Relaxed structures from a DFT study of an O vacancy near the interface of amorphous HfO2 on amorphous InGa3Zn2O8

They can include metastable forms and reference structures, such as a clean host or a free molecule. Learned potentials proposed many of the starting structures, and made any amorphous part.

A periodic cell (Ga30Hf40In10O159Zn20, charge +2), relaxed in r2SCAN:
259
Lattice="11 0 0 0 11 0 0 0 25.96" pbc="T T T"
O 8.183 1.385 0.002
O 6.233 8.384 0.009
Ga 0.809 4.91 0.119
O 0.598 1.341 0.455
Ga 1.8 9.416 0.594
O 4.26 10.957 0.739
Zn 4.794 1.847 0.757
O 4.458 5.759 0.816
O 10.262 5.9 0.922
O 0.317 8.302 0.91
O 3.39 8.477 0.972
In 9.766 2.432 1.108
O 7.709 9.909 1.306
O 1.775 5.664 1.579
Zn 7.321 0.801 1.716
O 7.142 5.857 1.718
Zn 7.051 7.978 1.777
In 9.779 9.776 1.794
O 3.208 2.094 2.047
O 1.308 10.455 2.048
Zn 2.602 3.937 2.136
Zn 5.647 4.621 2.087
Ga 1.474 1.333 2.188
O 6.087 2.64 2.264
Ga 0.43 6.859 2.257
Ga 4.432 9.896 2.28
O 0.675 3.115 2.372
O 9.016 7.711 2.372
O 9.317 0.842 2.496
O 8.898 3.746 2.522
In 3.41 6.81 2.524
Ga 8.864 5.638 2.55
O 5.177 8.13 2.88
O 5.823 0.096 2.992
O 1.658 7.931 3.127
O 4.042 4.716 3.32
Zn 4.673 1.851 3.386
O 10.633 5.779 3.574
Zn 7.667 2.914 3.712
Ga 1.472 9.703 3.808
Ga 0.155 4.038 3.897
O 10.339 9.634 3.902
O 3.432 10.183 3.877
O 1.127 0.861 4.121
O 8.178 6.046 4.337
In 10.031 0.74 4.539
In 9.129 7.929 4.499
Ga 6.791 10.642 4.469
O 7.199 8.883 4.581
Ga 5.55 7.95 4.685
O 3.212 6.676 4.777
O 1.776 3.883 4.895
O 7.927 1.038 4.973
O 10.096 2.947 4.972
O 6.534 3.67 5.033
O 4.002 1.707 5.142
Ga 3.326 4.9 5.091
Ga 7.124 5.29 5.593
O 1.52 9.216 5.606
Ga 4.033 10.695 5.69
In 1.97 1.89 5.756
O 5.793 6.524 5.769
Ga 2.65 7.873 6.009
O 4.391 8.751 6.032
O 5.868 10.923 6.056
Zn 5.104 2.96 6.158
O 10.301 0.108 6.545
O 9.663 7.894 6.498
Ga 7.295 0.997 6.793
Ga 10.251 3.332 6.76
O 3.936 4.394 6.772
Zn 10.996 9.294 6.752
O 2.827 0.289 6.984
O 10.594 5.069 7.159
O 7.982 5.138 7.251
O 0.757 2.438 7.362
Zn 5.428 7.629 7.368
Ga 9.286 6.441 7.522
O 6.235 2.281 7.551
O 8.929 2.284 7.583
O 1.962 7.233 7.572
O 7.985 10.823 8.107
Ga 9.78 0.643 8.209
Zn 0.994 5.688 8.226
O 7.242 7.608 8.189
O 0.477 9.803 8.618
Ga 2.341 10.458 8.587
In 7.61 3.607 8.694
Ga 4.101 4.691 8.703
O 4.483 6.666 8.761
Ga 7.731 9.2 8.888
Zn 1.672 2.604 8.968
O 3.538 9.19 8.981
O 3.657 2.887 9.085
Zn 5.314 1.783 9.152
O 10.277 6.784 9.153
Ga 2.851 7.517 9.238
O 5.9 4.624 9.436
O 2.393 5.403 9.534
O 1.933 0.756 9.827
Ga 10.942 8.624 9.948
O 9.806 0.896 10.047
In 6.228 6.633 10.017
O 7.028 2.166 10.169
O 9.136 9.123 10.157
O 4.68 0.584 10.431
O 8.926 4.061 10.393
O 6.576 8.953 10.399
Ga 9.633 5.752 10.595
O 1.495 7.784 10.559
O 1.202 3.109 10.767
Zn 0.498 0.343 11.006
Ga 8.195 1.015 10.988
O 8.105 6.639 11.035
In 3.237 1.958 11.145
Ga 1.922 4.824 11.345
Ga 5.539 10.27 11.28
Ga 8.121 8.43 11.563
Zn 7.428 3.557 11.678
O 3.593 3.999 11.66
O 0.036 5.278 11.661
O 0.195 9.541 11.815
O 5.236 6.653 11.85
In 10.416 3.063 12.079
O 7.128 10.956 12.125
O 8.514 2.052 12.5
Ga 4.809 5.026 12.485
Ga 1.22 8 12.468
O 4.661 9.343 12.506
O 0.168 1.19 12.745
O 2.15 6.283 12.798
O 3.015 0.951 12.939
O 6.293 4.089 13.024
Zn 5.822 7.955 13.241
O 10.635 7.377 13.347
O 7.742 8.306 13.287
O 1.295 3.641 13.382
Zn 10.472 10.384 13.417
Zn 3.488 10.174 13.674
O 9.718 4.193 13.79
Hf 0.289 5.482 13.854
O 2.172 8.596 14.028
Hf 7.375 0.847 14.107
Hf 1.673 1.861 14.123
O 4.315 5.241 14.319
Zn 9.054 7.53 14.555
O 8.951 10.729 14.589
Hf 3.213 6.913 14.713
O 5.738 2.033 14.763
O 4.989 7.893 14.974
O 0.541 10.737 15.036
Hf 5.7 4.021 15.087
O 8.485 2.157 15.337
O 6.144 10.613 15.279
O 1.685 5.677 15.358
O 3.104 2.471 15.511
O 3.271 10.598 15.542
O 7.297 5.077 15.619
O 10.09 5.956 15.585
O 0.488 2.111 15.774
Hf 9.105 4.117 15.796
Hf 9.956 0.841 16.065
O 7.996 7.958 16.097
Hf 4.606 0.969 16.15
Hf 1.57 9.443 16.185
Hf 6.178 8.862 16.442
O 2.745 7.69 16.599
O 0.003 8.091 16.706
O 10.952 4.101 17.019
O 5.387 3.979 17.075
Hf 0.677 6.178 17.072
Hf 1.843 2.982 17.155
O 10.099 10.38 17.467
O 5.964 1.223 17.626
O 5.507 7.197 17.583
O 8.444 4.27 17.727
Hf 9.138 8.492 17.743
Hf 6.839 5.604 17.838
O 9.546 1.831 17.854
O 3.498 1.851 17.897
O 4.919 9.743 17.891
O 7.48 9.673 17.924
O 2.114 10.103 17.919
O 2.17 4.822 18.013
Hf 3.698 8.078 18.447
O 1.058 1.811 18.597
O 8.243 6.845 18.672
Hf 5.265 2.836 18.825
Hf 10.066 3.644 18.894
O 10.754 5.76 18.904
O 1.668 7.517 18.992
Hf 10.063 0.423 19.235
Hf 6.402 10.942 19.215
Hf 2.666 0.505 19.337
O 6.109 4.735 19.475
O 10.137 8.444 19.544
O 3.844 6.43 19.659
O 6.91 2.094 19.809
Hf 1.776 5.622 19.925
O 4.621 0.941 20.011
O 3.267 9.421 20.096
O 8.349 10.813 20.104
O 0.757 10.793 20.192
O 8.875 4.534 20.286
O 9.866 2.081 20.437
O 4.161 3.444 20.442
O 0.727 3.91 20.353
Hf 9.451 6.517 20.454
Hf 0.967 8.778 20.496
O 6.108 9.75 20.911
O 2.358 1.581 21.17
Hf 4.723 5.328 21.187
Hf 7.583 3.291 21.263
O 0.395 6.807 21.277
O 8.031 7.693 21.328
Hf 0.556 2.283 21.531
O 2.654 5.626 21.754
Hf 8.056 9.651 21.792
Hf 4.36 9.053 21.882
O 10.209 9.478 21.94
Hf 4.207 2.007 22.011
O 6.612 4.918 22.017
O 5.26 7.185 22.022
O 2.268 8.47 22.149
O 6.217 2.157 22.516
O 9.11 5.751 22.518
O 4.228 10.967 22.567
O 8.718 2.791 22.888
O 4.201 3.967 22.905
Hf 7.192 6.701 22.96
O 0.527 3.462 23.145
Hf 1.622 6.802 23.072
O 0.397 0.949 23.268
O 7.073 8.758 23.443
O 8.579 10.813 23.475
Hf 10.594 10.176 23.724
Hf 9.691 4.34 23.799
O 0.345 8.257 24.003
O 4.217 8.907 24.049
O 3.184 1.732 24.094
Hf 7.149 2.218 24.379
O 3.055 6.345 24.441
O 0.258 5.823 24.47
O 5.731 5.97 24.51
Hf 3.907 10.843 24.587
Hf 1.27 2.147 24.71
O 6.043 0.357 24.776
Hf 4.125 4.501 24.766
O 8.374 6.774 24.773
O 8.029 4.005 24.958
O 1.91 10.368 25.003
Hf 7.432 9.914 25.118
O 5.477 3.073 25.395
Hf 10.142 7.399 25.371
Hf 4.561 7.467 25.429
O 9.518 9.453 25.435
O 10.661 3.506 25.517
O 2.323 3.827 25.583
Zn 7.207 5.515 25.799

A periodic cell (Ga30Hf40In10O159Zn20, charge +2), relaxed in r2SCAN:
259
Lattice="11 0 0 0 11 0 0 0 25.96" pbc="T T T"
O 8.199 1.384 0.029
O 6.241 8.36 0.027
Ga 0.829 4.899 0.125
O 0.622 1.327 0.49
Ga 1.824 9.416 0.618
Zn 4.816 1.839 0.784
O 4.475 5.747 0.838
O 4.287 10.948 0.764
O 10.277 5.894 0.937
O 0.327 8.311 0.93
O 3.408 8.463 0.989
In 9.793 2.414 1.129
O 7.718 9.888 1.324
O 1.793 5.661 1.58
Zn 7.337 0.778 1.724
O 7.165 5.843 1.73
Zn 7.066 7.954 1.792
In 9.786 9.759 1.82
O 3.238 2.091 2.083
Zn 2.629 3.937 2.134
Zn 5.656 4.619 2.102
O 1.38 10.449 2.088
Ga 1.506 1.327 2.219
O 6.085 2.641 2.287
Ga 0.451 6.852 2.265
Ga 4.455 9.891 2.306
O 0.708 3.107 2.402
O 9.036 7.703 2.394
O 9.339 0.823 2.519
O 8.916 3.726 2.533
In 3.428 6.805 2.548
Ga 8.893 5.618 2.554
O 5.195 8.126 2.908
O 5.848 0.095 3.018
O 1.679 7.915 3.144
O 4.045 4.737 3.348
Zn 4.687 1.843 3.432
O 10.663 5.769 3.583
Zn 7.67 2.886 3.697
Ga 1.496 9.679 3.839
Ga 0.197 4.034 3.924
O 10.373 9.625 3.925
O 3.475 10.15 3.93
O 1.157 0.851 4.157
O 8.212 6.02 4.335
In 9.165 7.904 4.517
Ga 6.828 10.628 4.486
In 10.062 0.741 4.566
O 7.225 8.867 4.617
Ga 5.565 7.956 4.714
O 3.217 6.686 4.836
O 1.802 3.877 4.946
O 7.959 1.03 4.983
O 10.137 2.961 5.009
O 6.534 3.627 5.029
Ga 3.338 4.909 5.127
O 3.999 1.689 5.195
Ga 7.161 5.237 5.569
O 1.555 9.205 5.642
O 5.824 6.477 5.728
Ga 4.066 10.676 5.725
In 1.974 1.866 5.803
Ga 2.696 7.881 6.081
O 4.451 8.726 6.127
O 5.893 10.93 6.063
Zn 5.099 2.972 6.189
O 9.723 7.876 6.501
O 10.381 0.129 6.577
Ga 7.308 1.022 6.793
Ga 10.285 3.39 6.791
O 3.974 4.433 6.816
Zn 0.017 9.292 6.783
O 2.881 0.224 7.067
O 7.974 5.117 7.241
O 10.568 5.115 7.273
O 0.78 2.458 7.392
Zn 5.559 7.463 7.365
O 6.241 2.291 7.567
O 8.945 2.316 7.572
Ga 9.194 6.507 7.596
O 2.026 7.343 7.696
O 8.015 10.829 8.067
Ga 9.783 0.691 8.206
O 7.401 7.563 8.162
Zn 0.942 5.817 8.326
Ga 2.302 10.456 8.649
In 7.634 3.614 8.709
O 0.527 9.764 8.658
Ga 4.119 4.704 8.753
O 4.54 6.717 8.815
Ga 7.74 9.209 8.875
Zn 1.68 2.628 9.005
O 3.672 2.9 9.117
Zn 5.339 1.775 9.171
O 10.255 6.851 9.216
Ga 2.873 7.451 9.385
O 3.542 9.251 9.372
O 5.919 4.631 9.48
O 2.417 5.451 9.595
O 1.953 0.766 9.88
O 9.856 0.984 10.028
Ga 10.884 8.653 10.014
O 7.079 2.116 10.149
In 6.296 6.627 10.1
O 6.426 8.978 10.248
O 9.09 9.233 10.158
O 8.842 4.178 10.446
O 4.758 0.63 10.517
O 1.47 7.807 10.619
Ga 9.552 5.879 10.702
Ga 4.79 9.838 10.687
O 1.154 3.135 10.77
Zn 0.491 0.389 11.049
Ga 8.24 0.952 10.989
O 8.1 6.886 11.096
In 3.266 1.967 11.177
Ga 1.879 4.802 11.421
Zn 7.319 3.508 11.643
O 3.571 3.994 11.688
O 10.986 5.31 11.689
Ga 7.961 8.813 11.668
O 5.105 6.685 11.812
O 0.172 9.569 11.844
In 10.328 3.11 12.056
O 7.655 10.662 12.158
O 4.555 9.339 12.385
O 8.398 2.067 12.504
Ga 4.755 5.063 12.509
Ga 1.19 8.012 12.517
O 0.066 1.239 12.761
O 2.131 6.287 12.833
O 2.912 0.922 12.923
O 6.271 4.166 12.998
Zn 5.726 7.996 13.197
O 1.286 3.676 13.345
O 7.623 8.223 13.345
O 10.618 7.388 13.401
Zn 10.444 10.402 13.445
Zn 3.499 10.183 13.663
O 9.709 4.182 13.815
Hf 0.266 5.491 13.886
Hf 7.443 0.785 14.098
Hf 1.611 1.886 14.108
O 2.15 8.6 14.067
O 4.317 5.244 14.354
Zn 8.966 7.47 14.534
O 5.765 2.022 14.707
Hf 3.198 6.906 14.738
O 8.977 10.665 14.695
O 4.945 7.934 14.958
O 0.591 10.799 15.037
Hf 5.742 4.012 15.059
O 8.492 2.11 15.342
O 6.155 10.601 15.263
O 1.678 5.648 15.383
O 3.068 2.433 15.491
O 3.328 10.562 15.544
O 7.338 5.044 15.618
O 10.088 5.932 15.62
O 0.431 2.185 15.753
Hf 9.142 4.071 15.827
Hf 9.977 0.836 16.103
Hf 4.624 0.984 16.112
O 7.98 7.89 16.138
Hf 1.579 9.449 16.178
Hf 6.187 8.847 16.43
O 2.728 7.672 16.617
O 0.014 8.09 16.706
O 5.404 3.946 17.045
O 10.965 4.104 17.071
Hf 0.688 6.183 17.093
Hf 1.848 2.986 17.151
O 10.161 10.367 17.491
O 5.962 1.203 17.613
O 5.501 7.173 17.552
O 8.454 4.254 17.746
Hf 9.153 8.483 17.74
Hf 6.86 5.606 17.819
O 9.543 1.817 17.882
O 3.51 1.859 17.887
O 4.963 9.701 17.932
O 7.515 9.692 17.89
O 2.163 10.087 17.913
O 2.188 4.815 18.032
Hf 3.705 8.07 18.45
O 1.071 1.794 18.576
O 8.252 6.839 18.688
Hf 5.278 2.831 18.809
Hf 10.074 3.632 18.921
O 10.765 5.753 18.932
O 1.669 7.507 19.003
Hf 6.403 10.92 19.201
Hf 10.064 0.4 19.258
Hf 2.677 0.5 19.325
O 6.101 4.744 19.448
O 10.142 8.436 19.552
O 3.852 6.433 19.669
O 6.917 2.09 19.806
Hf 1.784 5.611 19.936
O 4.629 0.927 20.006
O 3.269 9.408 20.108
O 8.345 10.796 20.112
O 0.773 10.781 20.19
O 8.882 4.522 20.307
O 4.183 3.43 20.442
O 0.741 3.892 20.368
O 9.884 2.062 20.459
Hf 9.458 6.509 20.464
Hf 0.979 8.767 20.506
O 6.112 9.734 20.913
O 2.371 1.569 21.174
Hf 4.739 5.317 21.177
Hf 7.595 3.266 21.275
O 0.403 6.8 21.296
O 8.038 7.68 21.345
Hf 0.573 2.268 21.551
O 2.667 5.614 21.763
Hf 8.05 9.638 21.8
Hf 4.367 9.039 21.888
O 10.21 9.476 21.944
Hf 4.224 1.991 22.005
O 6.625 4.902 22.009
O 5.269 7.168 22.034
O 2.277 8.46 22.164
O 6.234 2.138 22.53
O 9.118 5.737 22.539
O 4.246 10.953 22.578
O 8.735 2.772 22.902
O 4.215 3.948 22.905
Hf 7.199 6.682 22.971
Hf 1.635 6.791 23.08
O 0.55 3.443 23.167
O 0.408 0.932 23.289
O 7.07 8.741 23.452
O 8.577 10.799 23.487
Hf 10.59 10.164 23.729
Hf 9.708 4.322 23.81
O 0.355 8.251 24.015
O 3.201 1.72 24.105
O 4.226 8.894 24.066
Hf 7.168 2.2 24.393
O 0.27 5.814 24.484
O 5.742 5.949 24.522
O 3.066 6.322 24.454
Hf 3.931 10.834 24.601
Hf 1.291 2.121 24.733
O 6.063 0.339 24.796
Hf 4.141 4.477 24.763
O 8.383 6.776 24.79
O 8.043 3.995 24.963
O 1.937 10.373 25.031
Hf 7.438 9.882 25.129
O 5.493 3.054 25.405
Hf 4.565 7.448 25.441
Hf 10.155 7.393 25.384
O 9.522 9.441 25.446
O 10.681 3.491 25.535
O 2.344 3.806 25.604
Zn 7.222 5.503 25.809

A periodic cell (Ga30Hf40In10O159Zn20, charge +1, net moment 1 μB), relaxed in r2SCAN:
259
Lattice="11 0 0 0 11 0 0 0 25.96" pbc="T T T"
O 8.201 1.37 0.008
O 6.253 8.359 0.015
Ga 0.834 4.891 0.132
O 0.629 1.33 0.474
Ga 1.826 9.41 0.611
Zn 4.808 1.848 0.792
O 4.481 5.74 0.81
O 4.273 10.953 0.754
O 10.287 5.89 0.931
O 0.333 8.303 0.918
O 3.411 8.457 0.97
In 9.789 2.415 1.127
O 7.72 9.896 1.312
O 1.8 5.647 1.588
Zn 7.343 0.786 1.728
O 7.16 5.852 1.724
Zn 7.064 7.966 1.799
In 9.789 9.759 1.82
O 3.232 2.102 2.087
Zn 5.662 4.621 2.106
O 1.38 10.448 2.074
Ga 1.503 1.326 2.212
Zn 2.611 3.937 2.233
O 6.083 2.64 2.27
Ga 0.456 6.85 2.263
Ga 4.453 9.9 2.306
O 0.689 3.106 2.392
O 9.036 7.705 2.382
O 9.34 0.825 2.51
O 8.907 3.732 2.525
In 3.434 6.809 2.546
Ga 8.885 5.623 2.555
O 5.194 8.129 2.898
O 5.847 0.096 3.011
O 1.685 7.922 3.127
Zn 4.698 1.841 3.433
O 4.067 4.766 3.351
O 10.658 5.776 3.579
Zn 7.678 2.874 3.706
Ga 1.497 9.684 3.836
Ga 0.183 4.038 3.921
O 10.378 9.626 3.918
O 3.469 10.152 3.924
O 1.157 0.853 4.143
O 8.204 6.028 4.33
In 9.169 7.908 4.517
Ga 6.831 10.633 4.483
In 10.063 0.742 4.567
O 7.227 8.868 4.598
Ga 5.565 7.961 4.711
O 3.195 6.692 4.84
O 1.825 3.874 4.888
O 7.959 1.042 4.977
O 10.131 2.968 5.009
O 6.522 3.634 5.013
Ga 3.35 4.921 5.138
O 4.006 1.682 5.193
Ga 7.154 5.24 5.565
O 1.546 9.206 5.639
O 5.812 6.478 5.727
Ga 4.069 10.678 5.728
In 1.977 1.869 5.795
Ga 2.692 7.889 6.09
O 4.447 8.73 6.125
O 5.901 10.924 6.066
Zn 5.099 2.973 6.186
O 9.713 7.892 6.507
O 10.391 0.145 6.582
Ga 7.31 1.023 6.795
Ga 10.281 3.401 6.793
O 3.966 4.429 6.826
Zn 0.012 9.303 6.787
O 2.883 0.226 7.072
O 7.97 5.117 7.236
O 10.569 5.134 7.255
O 0.795 2.493 7.382
Zn 5.558 7.474 7.366
O 6.241 2.296 7.568
O 8.951 2.324 7.582
Ga 9.19 6.513 7.595
O 2.023 7.353 7.708
O 8.019 10.838 8.079
Ga 9.785 0.697 8.217
O 7.4 7.559 8.176
Zn 0.945 5.819 8.321
In 7.634 3.619 8.71
O 0.524 9.771 8.667
Ga 2.303 10.457 8.652
Ga 4.122 4.704 8.76
O 4.541 6.715 8.818
Ga 7.741 9.213 8.878
Zn 1.681 2.629 9.005
O 3.675 2.9 9.133
Zn 5.337 1.765 9.165
O 10.258 6.851 9.222
Ga 2.876 7.452 9.393
O 3.543 9.253 9.382
O 5.921 4.627 9.507
O 2.414 5.455 9.604
O 1.955 0.768 9.888
O 9.854 0.995 10.047
Ga 10.883 8.65 10.013
O 7.076 2.116 10.15
In 6.301 6.631 10.1
O 9.089 9.233 10.169
O 6.43 8.977 10.263
O 4.769 0.631 10.53
O 8.851 4.171 10.465
O 1.471 7.814 10.631
Ga 9.554 5.88 10.703
Ga 4.792 9.838 10.691
O 1.149 3.136 10.774
Ga 8.229 0.949 10.993
Zn 0.489 0.392 11.053
O 8.102 6.881 11.115
In 3.273 1.968 11.176
Ga 1.876 4.805 11.416
Zn 7.3 3.506 11.634
O 3.565 3.996 11.703
O 10.99 5.319 11.697
Ga 7.96 8.809 11.674
O 5.106 6.691 11.818
O 0.174 9.577 11.858
In 10.312 3.111 12.037
O 7.652 10.661 12.172
O 4.551 9.344 12.393
O 8.377 2.066 12.515
Ga 4.754 5.069 12.506
Ga 1.188 8.021 12.522
O 0.06 1.25 12.773
O 2.132 6.298 12.845
O 2.911 0.931 12.931
O 6.268 4.169 13.003
Zn 5.723 8.001 13.199
O 1.292 3.689 13.351
O 10.62 7.395 13.416
O 7.619 8.229 13.358
Zn 10.436 10.407 13.447
Zn 3.493 10.191 13.664
O 9.713 4.178 13.815
Hf 0.265 5.494 13.883
Hf 7.441 0.788 14.094
Hf 1.607 1.903 14.101
O 2.148 8.607 14.079
O 4.315 5.245 14.358
Zn 8.966 7.477 14.535
O 5.763 2.022 14.706
Hf 3.194 6.905 14.736
O 8.97 10.666 14.702
O 4.941 7.934 14.964
O 0.577 10.788 15.046
Hf 5.737 4.012 15.055
O 8.493 2.112 15.345
O 6.148 10.602 15.268
O 1.675 5.648 15.385
O 3.07 2.44 15.494
O 3.324 10.567 15.549
O 7.332 5.046 15.617
O 10.085 5.934 15.622
O 0.438 2.176 15.757
Hf 9.137 4.074 15.821
Hf 9.975 0.835 16.103
Hf 4.622 0.986 16.11
O 7.976 7.889 16.142
Hf 1.579 9.447 16.174
Hf 6.183 8.848 16.429
O 2.724 7.667 16.62
O 0.011 8.092 16.709
O 5.404 3.942 17.045
O 10.963 4.1 17.066
Hf 0.685 6.183 17.09
Hf 1.847 2.983 17.151
O 10.148 10.367 17.494
O 5.959 1.2 17.614
O 5.497 7.17 17.553
O 8.451 4.253 17.741
Hf 9.149 8.482 17.741
Hf 6.857 5.604 17.816
O 9.541 1.816 17.883
O 3.507 1.858 17.889
O 4.961 9.697 17.935
O 7.51 9.689 17.895
O 2.16 10.085 17.913
O 2.186 4.813 18.03
Hf 3.702 8.068 18.45
O 1.067 1.788 18.575
O 8.249 6.836 18.686
Hf 5.276 2.829 18.809
Hf 10.071 3.631 18.916
O 10.761 5.752 18.927
O 1.667 7.506 19.004
Hf 6.402 10.92 19.204
Hf 10.065 0.401 19.258
Hf 2.676 0.497 19.326
O 6.096 4.743 19.445
O 10.14 8.433 19.552
O 3.848 6.43 19.669
O 6.918 2.087 19.802
Hf 1.782 5.61 19.934
O 4.628 0.925 20.003
O 3.267 9.408 20.107
O 8.347 10.796 20.112
O 0.772 10.78 20.191
O 8.877 4.52 20.299
O 4.182 3.428 20.442
O 0.738 3.891 20.359
O 9.878 2.063 20.459
Hf 9.457 6.505 20.462
Hf 0.976 8.764 20.509
O 6.115 9.735 20.916
O 2.369 1.573 21.168
Hf 4.738 5.314 21.179
Hf 7.596 3.262 21.274
O 0.402 6.795 21.291
O 8.039 7.679 21.337
Hf 0.569 2.269 21.548
O 2.664 5.606 21.759
Hf 8.057 9.635 21.8
Hf 4.367 9.038 21.888
O 10.219 9.47 21.942
Hf 4.219 1.993 22.011
O 6.626 4.9 22.003
O 5.272 7.168 22.026
O 2.278 8.454 22.16
O 6.232 2.135 22.519
O 9.12 5.733 22.524
O 4.24 10.953 22.571
O 8.73 2.777 22.903
O 4.22 3.952 22.905
Hf 7.202 6.679 22.968
Hf 1.634 6.783 23.081
O 0.535 3.449 23.156
O 0.407 0.933 23.279
O 7.087 8.735 23.453
O 8.587 10.798 23.478
Hf 10.601 10.159 23.73
Hf 9.699 4.331 23.817
O 0.356 8.242 24.007
O 3.194 1.715 24.089
O 4.234 8.896 24.056
Hf 7.16 2.198 24.391
O 3.075 6.332 24.44
O 0.274 5.808 24.481
O 5.751 5.954 24.505
Hf 3.924 10.833 24.597
Hf 1.286 2.131 24.723
O 6.058 0.335 24.779
Hf 4.142 4.484 24.771
O 8.398 6.746 24.777
O 8.034 3.99 24.966
O 1.929 10.357 25.013
Hf 7.443 9.892 25.129
O 5.485 3.047 25.39
Hf 10.16 7.387 25.383
Hf 4.575 7.451 25.438
O 9.525 9.431 25.433
O 10.675 3.49 25.53
O 2.335 3.813 25.561
Zn 7.215 5.503 25.809
